Relaxed structures from a DFT study of an adlayer of SiCl on Ru(0001)

They can include metastable forms and reference structures, such as a clean host or a free molecule. Learned potentials proposed many of the starting structures, and made any amorphous part.

A slab (Cl14Ru64Si14), relaxed in rev-vdW-DF2 with the first 32 atoms held:
92
Lattice="10.8425 0 0 -5.4212 9.3898 0 0 0 25" pbc="T T F"
Ru 0 1.565 6
Ru 2.711 1.565 6
Ru 5.421 1.565 6
Ru 8.132 1.565 6
Ru -1.355 3.912 6
Ru 1.355 3.912 6
Ru 4.066 3.912 6
Ru 6.777 3.912 6
Ru -2.711 6.26 6
Ru 0 6.26 6
Ru 2.711 6.26 6
Ru 5.421 6.26 6
Ru -4.066 8.607 6
Ru -1.355 8.607 6
Ru 1.355 8.607 6
Ru 4.066 8.607 6
Ru 1.355 0.783 8.138
Ru 4.066 0.783 8.138
Ru 6.777 0.783 8.138
Ru 9.487 0.783 8.138
Ru 0 3.13 8.138
Ru 2.711 3.13 8.138
Ru 5.421 3.13 8.138
Ru 8.132 3.13 8.138
Ru -1.355 5.477 8.138
Ru 1.355 5.477 8.138
Ru 4.066 5.477 8.138
Ru 6.777 5.477 8.138
Ru -2.711 7.825 8.138
Ru 0 7.825 8.138
Ru 2.711 7.825 8.138
Ru 5.421 7.825 8.138
Ru 5.421 1.527 10.238
Ru 8.179 1.563 10.226
Ru -1.353 3.923 10.185
Ru 1.367 3.899 10.22
Ru 4.052 3.918 10.225
Ru 6.745 3.947 10.228
Ru 0.003 6.267 10.209
Ru 1.396 8.592 10.22
Ru 0.006 1.538 10.266
Ru 2.727 1.514 10.264
Ru -2.743 6.272 10.252
Ru 2.732 6.267 10.264
Ru 5.412 6.271 10.286
Ru -4.064 8.61 10.315
Ru -1.381 8.61 10.27
Ru 4.073 8.621 10.295
Ru 8.133 3.178 12.242
Ru 6.835 0.787 12.299
Ru 2.694 3.106 12.301
Ru 5.396 3.1 12.325
Ru 0.003 3.19 12.327
Ru -1.348 5.45 12.32
Ru 1.302 5.451 12.334
Ru 0.022 7.777 12.304
Ru 4.168 0.731 12.617
Ru 1.41 0.827 12.645
Ru 3.979 5.424 12.618
Ru 6.718 5.44 12.579
Ru -2.692 7.774 12.604
Ru 2.681 7.816 12.598
Ru 5.383 7.862 12.598
Ru 9.469 0.93 12.71
Si -0.067 4.718 14.139
Si 5.742 1.555 14.212
Si 3.928 3.772 14.248
Si 6.687 3.765 14.182
Si -2.579 6.001 14.199
Si 1.259 8.589 14.214
Si 2.9 1.606 14.316
Si 0.151 1.929 14.251
Si 8.191 2.018 14.345
Si 2.373 6.034 14.27
Si 5.293 6.269 14.287
Si -1.181 8.332 14.255
Si -4.043 8.596 14.297
Si 3.971 8.735 14.327
Cl 2.655 4.324 15.958
Cl 1.733 7.051 16.047
Cl 6.284 0.501 16.134
Cl 5.59 3.533 16.121
Cl -0.226 4.854 16.177
Cl -3.023 5.615 16.182
Cl 3.367 1.45 16.349
Cl 0.465 1.997 16.262
Cl 4.876 6.316 16.306
Cl -1.155 7.879 16.272
Cl -4.014 8.548 16.328
Cl 8.457 2.588 16.352
Cl 3.854 9.081 16.35
Cl 5.694 1.626 18.517

A slab (Cl14Ru64Si14), relaxed in rev-vdW-DF2 with the first 32 atoms held:
92
Lattice="10.8425 0 0 -5.4212 9.3898 0 0 0 25" pbc="T T F"
Ru 0 1.565 6
Ru 2.711 1.565 6
Ru 5.421 1.565 6
Ru 8.132 1.565 6
Ru -1.355 3.912 6
Ru 1.355 3.912 6
Ru 4.066 3.912 6
Ru 6.777 3.912 6
Ru -2.711 6.26 6
Ru 0 6.26 6
Ru 2.711 6.26 6
Ru 5.421 6.26 6
Ru -4.066 8.607 6
Ru -1.355 8.607 6
Ru 1.355 8.607 6
Ru 4.066 8.607 6
Ru 1.355 0.783 8.138
Ru 4.066 0.783 8.138
Ru 6.777 0.783 8.138
Ru 9.487 0.783 8.138
Ru 0 3.13 8.138
Ru 2.711 3.13 8.138
Ru 5.421 3.13 8.138
Ru 8.132 3.13 8.138
Ru -1.355 5.477 8.138
Ru 1.355 5.477 8.138
Ru 4.066 5.477 8.138
Ru 6.777 5.477 8.138
Ru -2.711 7.825 8.138
Ru 0 7.825 8.138
Ru 2.711 7.825 8.138
Ru 5.421 7.825 8.138
Ru 2.729 1.557 10.185
Ru 5.452 1.586 10.25
Ru 1.335 3.876 10.226
Ru 4.12 3.922 10.229
Ru -0.022 6.231 10.224
Ru 2.686 6.279 10.238
Ru 5.443 6.27 10.225
Ru -4.075 8.604 10.217
Ru -1.343 8.603 10.208
Ru -0.021 1.573 10.265
Ru 8.139 1.561 10.314
Ru -1.344 3.896 10.296
Ru 6.795 3.92 10.286
Ru -2.709 6.237 10.263
Ru 1.378 8.626 10.27
Ru 4.02 8.62 10.263
Ru 2.751 3.107 12.241
Ru 1.405 0.752 12.325
Ru 4.036 0.787 12.323
Ru 1.332 5.424 12.31
Ru 4.051 5.514 12.322
Ru -0.055 7.831 12.302
Ru -2.704 7.883 12.332
Ru 5.409 7.854 12.301
Ru 9.5 0.716 12.641
Ru 6.717 0.791 12.605
Ru 8.183 3.142 12.597
Ru 5.413 3.201 12.575
Ru -1.348 5.506 12.601
Ru 6.773 5.579 12.608
Ru 2.611 7.765 12.624
Ru 0.132 3.07 12.706
Si 2.76 0.043 14.139
Si 0.242 1.255 14.25
Si 5.131 1.583 14.198
Si 3.997 4.069 14.191
Si 2.554 5.993 14.216
Si 0.037 6.354 14.211
Si 5.384 6.455 14.245
Si 8.113 1.549 14.294
Si 1.724 3.64 14.332
Si -1.194 3.929 14.328
Si 6.851 4.02 14.279
Si -2.728 6.661 14.264
Si 4.014 8.423 14.314
Si 1.029 8.597 14.258
Cl -1.54 6.71 16.049
Cl 6.479 7.269 15.963
Cl 4.32 5.116 16.135
Cl 1.353 6.043 16.127
Cl 2.958 0.113 16.176
Cl 5.019 2.154 16.181
Cl 0.139 0.943 16.26
Cl 8.055 1.548 16.325
Cl 2.073 3.116 16.339
Cl 7.095 4.353 16.298
Cl 3.638 8.093 16.345
Cl 0.625 8.796 16.277
Cl -0.841 3.859 16.351
Cl 2.629 6.014 18.516

A slab (Cl14Ru64Si14), relaxed in rev-vdW-DF2 with the first 32 atoms held:
92
Lattice="10.8425 0 0 -5.4212 9.3898 0 0 0 25" pbc="T T F"
Ru 0 1.565 6
Ru 2.711 1.565 6
Ru 5.421 1.565 6
Ru 8.132 1.565 6
Ru -1.355 3.912 6
Ru 1.355 3.912 6
Ru 4.066 3.912 6
Ru 6.777 3.912 6
Ru -2.711 6.26 6
Ru 0 6.26 6
Ru 2.711 6.26 6
Ru 5.421 6.26 6
Ru -4.066 8.607 6
Ru -1.355 8.607 6
Ru 1.355 8.607 6
Ru 4.066 8.607 6
Ru 1.355 0.783 8.138
Ru 4.066 0.783 8.138
Ru 6.777 0.783 8.138
Ru 9.487 0.783 8.138
Ru 0 3.13 8.138
Ru 2.711 3.13 8.138
Ru 5.421 3.13 8.138
Ru 8.132 3.13 8.138
Ru -1.355 5.477 8.138
Ru 1.355 5.477 8.138
Ru 4.066 5.477 8.138
Ru 6.777 5.477 8.138
Ru -2.711 7.825 8.138
Ru 0 7.825 8.138
Ru 2.711 7.825 8.138
Ru 5.421 7.825 8.138
Ru 2.709 1.566 10.239
Ru 5.414 1.579 10.243
Ru 8.141 1.568 10.169
Ru -1.329 3.929 10.245
Ru 1.359 3.873 10.248
Ru 5.42 6.245 10.237
Ru 0.005 6.256 10.203
Ru -1.363 8.562 10.248
Ru 1.381 8.609 10.24
Ru 4.06 8.58 10.235
Ru 0.008 1.58 10.264
Ru 4.095 3.918 10.275
Ru 6.766 3.904 10.271
Ru -2.743 6.28 10.284
Ru 2.701 6.263 10.253
Ru -4.016 8.624 10.272
Ru 4.091 0.722 12.343
Ru 6.822 0.812 12.293
Ru 9.441 0.784 12.299
Ru 8.175 3.087 12.295
Ru -1.349 5.53 12.346
Ru 1.278 5.451 12.318
Ru 0.027 7.776 12.332
Ru 5.441 7.854 12.344
Ru 1.332 0.811 12.489
Ru 2.745 3.12 12.473
Ru 4.016 5.52 12.476
Ru 6.768 5.452 12.489
Ru -0.053 3.122 12.719
Ru 5.477 3.097 12.684
Ru 2.677 7.839 12.676
Ru -2.71 7.828 12.881
Si 5.401 1.34 14.235
Si 2.883 1.511 14.211
Si 5.368 6.389 14.195
Si 4.217 8.661 14.242
Si 7.111 3.629 14.299
Si 1.44 3.905 14.284
Si 4.092 4.06 14.284
Si -1.376 4.185 14.328
Si 2.329 6.171 14.275
Si 1.373 8.868 14.307
Si -0.39 1.452 14.351
Si -2.845 6.058 14.42
Si -0.996 8.264 14.39
Si -4.118 8.903 14.475
Cl 4.252 1.451 16.183
Cl 7.051 2.884 16.225
Cl 1.677 3.045 16.205
Cl 4.597 7.438 16.155
Cl 9.907 1.509 16.347
Cl 4.456 4.422 16.291
Cl -0.876 4.532 16.327
Cl 1.849 6.21 16.282
Cl 1.94 9.178 16.267
Cl -3.501 6.093 16.424
Cl -0.92 7.742 16.381
Cl -3.739 9.165 16.509
Cl 5.32 1.337 18.467
Cl 4.034 8.358 18.479

A slab (Cl14Ru64Si14), relaxed in rev-vdW-DF2 with the first 32 atoms held:
92
Lattice="10.8425 0 0 -5.4212 9.3898 0 0 0 25" pbc="T T F"
Ru 0 1.565 6
Ru 2.711 1.565 6
Ru 5.421 1.565 6
Ru 8.132 1.565 6
Ru -1.355 3.912 6
Ru 1.355 3.912 6
Ru 4.066 3.912 6
Ru 6.777 3.912 6
Ru -2.711 6.26 6
Ru 0 6.26 6
Ru 2.711 6.26 6
Ru 5.421 6.26 6
Ru -4.066 8.607 6
Ru -1.355 8.607 6
Ru 1.355 8.607 6
Ru 4.066 8.607 6
Ru 1.355 0.783 8.138
Ru 4.066 0.783 8.138
Ru 6.777 0.783 8.138
Ru 9.487 0.783 8.138
Ru 0 3.13 8.138
Ru 2.711 3.13 8.138
Ru 5.421 3.13 8.138
Ru 8.132 3.13 8.138
Ru -1.355 5.477 8.138
Ru 1.355 5.477 8.138
Ru 4.066 5.477 8.138
Ru 6.777 5.477 8.138
Ru -2.711 7.825 8.138
Ru 0 7.825 8.138
Ru 2.711 7.825 8.138
Ru 5.421 7.825 8.138
Ru 8.122 1.529 10.228
Ru 2.697 1.572 10.238
Ru -1.341 3.897 10.24
Ru 1.335 3.913 10.248
Ru 4.079 3.891 10.249
Ru 0.004 6.27 10.225
Ru 2.715 6.267 10.23
Ru 5.469 6.261 10.219
Ru 4.066 8.582 10.242
Ru -0.003 1.572 10.257
Ru 5.422 1.579 10.269
Ru 6.764 3.917 10.275
Ru -2.702 6.274 10.253
Ru -4.035 8.605 10.262
Ru -1.367 8.627 10.262
Ru 1.364 8.596 10.256
Ru 4.119 5.47 12.248
Ru 9.437 0.738 12.345
Ru 8.087 3.062 12.316
Ru -1.305 5.487 12.331
Ru 1.346 5.492 12.327
Ru 5.454 7.788 12.341
Ru 1.354 0.808 12.368
Ru 6.771 0.794 12.377
Ru 4.033 0.906 12.412
Ru 2.7 3.146 12.37
Ru 0.009 7.805 12.369
Ru 6.798 5.466 12.513
Ru -0.011 3.119 12.629
Ru 2.717 7.759 12.633
Ru -2.679 7.864 12.659
Ru 5.384 3.129 12.776
Si -0.127 1.402 14.226
Si -1.566 3.935 14.163
Si 2.88 5.923 14.242
Si -2.473 6.212 14.235
Si 4.189 8.499 14.238
Si -1.191 8.875 14.18
Si 6.97 2.302 14.323
Si 1.439 4.041 14.258
Si 5.304 4.961 14.261
Si 1.292 8.421 14.322
Si -4.152 8.679 14.254
Si 3.759 2.46 14.432
Cl 7.273 0.589 15.873
Si 7.79 3.771 16.02
Cl 1.072 7.069 15.973
Cl -0.591 1.496 16.25
Cl 0.667 4.14 16.196
Cl 4.012 7.724 16.203
Cl -1.127 9.252 16.217
Cl -1.958 6.287 16.271
Cl -4.003 8.479 16.284
Cl 5.978 5.204 16.38
Si 3.603 2.782 17.04
Cl 3.287 4.703 17.738
Cl 8.389 3.461 17.942
Cl 2.194 1.675 18.036
Cl 5.378 2.271 17.957
Cl 6.681 6.402 18.759

A slab (Cl16Ru64Si16), relaxed in rev-vdW-DF2 with the first 32 atoms held:
96
Lattice="10.8425 0 0 -5.4212 9.3898 0 0 0 25" pbc="T T F"
Ru 0 1.565 6
Ru 2.711 1.565 6
Ru 5.421 1.565 6
Ru 8.132 1.565 6
Ru -1.355 3.912 6
Ru 1.355 3.912 6
Ru 4.066 3.912 6
Ru 6.777 3.912 6
Ru -2.711 6.26 6
Ru 0 6.26 6
Ru 2.711 6.26 6
Ru 5.421 6.26 6
Ru -4.066 8.607 6
Ru -1.355 8.607 6
Ru 1.355 8.607 6
Ru 4.066 8.607 6
Ru 1.355 0.783 8.138
Ru 4.066 0.783 8.138
Ru 6.777 0.783 8.138
Ru 9.487 0.783 8.138
Ru 0 3.13 8.138
Ru 2.711 3.13 8.138
Ru 5.421 3.13 8.138
Ru 8.132 3.13 8.138
Ru -1.355 5.477 8.138
Ru 1.355 5.477 8.138
Ru 4.066 5.477 8.138
Ru 6.777 5.477 8.138
Ru -2.711 7.825 8.138
Ru 0 7.825 8.138
Ru 2.711 7.825 8.138
Ru 5.421 7.825 8.138
Ru 0.003 1.563 10.251
Ru 2.713 1.563 10.252
Ru 5.424 1.563 10.252
Ru 8.135 1.563 10.252
Ru -1.353 3.911 10.251
Ru 1.358 3.911 10.251
Ru 4.068 3.911 10.252
Ru 6.779 3.911 10.252
Ru -2.708 6.258 10.251
Ru 0.003 6.258 10.251
Ru 2.713 6.258 10.251
Ru 5.424 6.258 10.252
Ru -4.063 8.606 10.252
Ru -1.353 8.606 10.252
Ru 1.358 8.606 10.252
Ru 4.069 8.606 10.252
Ru 1.355 0.783 12.466
Ru 4.065 0.782 12.466
Ru 6.776 0.783 12.466
Ru 9.486 0.783 12.466
Ru -0.001 3.13 12.466
Ru 2.71 3.13 12.467
Ru 5.421 3.13 12.466
Ru 8.131 3.13 12.467
Ru -1.356 5.477 12.466
Ru 1.355 5.477 12.466
Ru 4.065 5.477 12.466
Ru 6.776 5.477 12.466
Ru -2.711 7.825 12.466
Ru -0.001 7.825 12.467
Ru 2.71 7.825 12.466
Ru 5.421 7.825 12.467
Si 0.003 1.564 14.21
Si 2.713 1.564 14.212
Si 5.424 1.564 14.209
Si 8.134 1.564 14.211
Si -1.352 3.912 14.21
Si 1.358 3.912 14.211
Si 4.069 3.912 14.211
Si 6.779 3.911 14.212
Si -2.708 6.259 14.21
Si 0.003 6.259 14.211
Si 2.713 6.259 14.21
Si 5.424 6.259 14.211
Si -4.063 8.607 14.211
Si -1.353 8.607 14.211
Si 1.358 8.607 14.211
Si 4.068 8.607 14.211
Cl 0.005 1.563 16.235
Cl 2.715 1.563 16.238
Cl 5.426 1.564 16.235
Cl 8.136 1.564 16.237
Cl -1.351 3.911 16.236
Cl 1.36 3.911 16.236
Cl 4.071 3.911 16.236
Cl 6.781 3.911 16.237
Cl -2.706 6.258 16.235
Cl 0.004 6.258 16.236
Cl 2.715 6.258 16.235
Cl 5.426 6.258 16.237
Cl -4.062 8.606 16.236
Cl -1.351 8.605 16.237
Cl 1.36 8.606 16.237
Cl 4.07 8.606 16.236

A slab (Cl16Ru64Si16), relaxed in rev-vdW-DF2 with the first 32 atoms held:
96
Lattice="10.8425 0 0 -5.4212 9.3898 0 0 0 25" pbc="T T F"
Ru 0 1.565 6
Ru 2.711 1.565 6
Ru 5.421 1.565 6
Ru 8.132 1.565 6
Ru -1.355 3.912 6
Ru 1.355 3.912 6
Ru 4.066 3.912 6
Ru 6.777 3.912 6
Ru -2.711 6.26 6
Ru 0 6.26 6
Ru 2.711 6.26 6
Ru 5.421 6.26 6
Ru -4.066 8.607 6
Ru -1.355 8.607 6
Ru 1.355 8.607 6
Ru 4.066 8.607 6
Ru 1.355 0.783 8.138
Ru 4.066 0.783 8.138
Ru 6.777 0.783 8.138
Ru 9.487 0.783 8.138
Ru 0 3.13 8.138
Ru 2.711 3.13 8.138
Ru 5.421 3.13 8.138
Ru 8.132 3.13 8.138
Ru -1.355 5.477 8.138
Ru 1.355 5.477 8.138
Ru 4.066 5.477 8.138
Ru 6.777 5.477 8.138
Ru -2.711 7.825 8.138
Ru 0 7.825 8.138
Ru 2.711 7.825 8.138
Ru 5.421 7.825 8.138
Ru 8.139 1.546 10.242
Ru 5.41 1.552 10.238
Ru -1.312 3.937 10.228
Ru 1.354 3.91 10.232
Ru 6.758 3.925 10.224
Ru -2.682 6.238 10.235
Ru -0.018 6.24 10.213
Ru -4.057 8.621 10.238
Ru -1.378 8.624 10.223
Ru 1.37 8.62 10.235
Ru -0.016 1.568 10.259
Ru 2.717 1.554 10.259
Ru 4.08 3.913 10.268
Ru 5.407 6.242 10.255
Ru 2.739 6.251 10.255
Ru 4.067 8.602 10.269
Ru 8.143 3.135 12.238
Ru 1.362 5.49 12.327
Ru 5.429 7.81 12.311
Ru -0.006 7.853 12.251
Ru 1.323 0.774 12.416
Ru 6.766 0.785 12.44
Ru 0.011 3.141 12.417
Ru 2.706 3.115 12.369
Ru 5.445 3.112 12.402
Ru 6.762 5.452 12.359
Ru -2.73 7.819 12.392
Ru 2.718 7.832 12.408
Ru 9.43 0.752 12.526
Ru 4.026 0.806 12.711
Ru -1.315 5.48 12.668
Ru 4.102 5.449 12.826
Si 0.015 1.545 14.224
Si 2.339 4.57 14.196
Si -2.858 6.305 14.211
Si 0.338 6.525 14.181
Si 4.254 7.297 14.237
Si -2.967 9.238 14.218
Si -0.036 9.159 14.234
Si 4.02 2.567 14.336
Si -1.44 3.725 14.278
Si 7.269 2.444 14.353
Si 5.816 4.546 14.359
Si 2.573 9.38 14.411
Si 1.121 8.016 15.891
Cl 1.716 4.487 16.169
Cl 4.625 7.611 16.24
Cl -2.8 9.229 16.244
Cl -0.068 1.502 16.288
Cl -2.852 6.136 16.264
Si 4.366 2.844 16.839
Cl 6.041 1.672 17.219
Cl 4.951 4.701 17.486
Cl 2.97 2.247 18.223
Si 1.134 7.847 18.294
Cl -1.637 3.989 18.42
Cl 6.28 7.802 18.751
Cl 1.678 5.993 18.956
Cl -0.742 8.241 18.991
Cl 2.576 9.124 18.961
Cl -0.224 1.658 20.284
Si -1.453 3.278 20.331
Cl 7.542 2.757 21.005
Cl -0.677 4.727 21.526
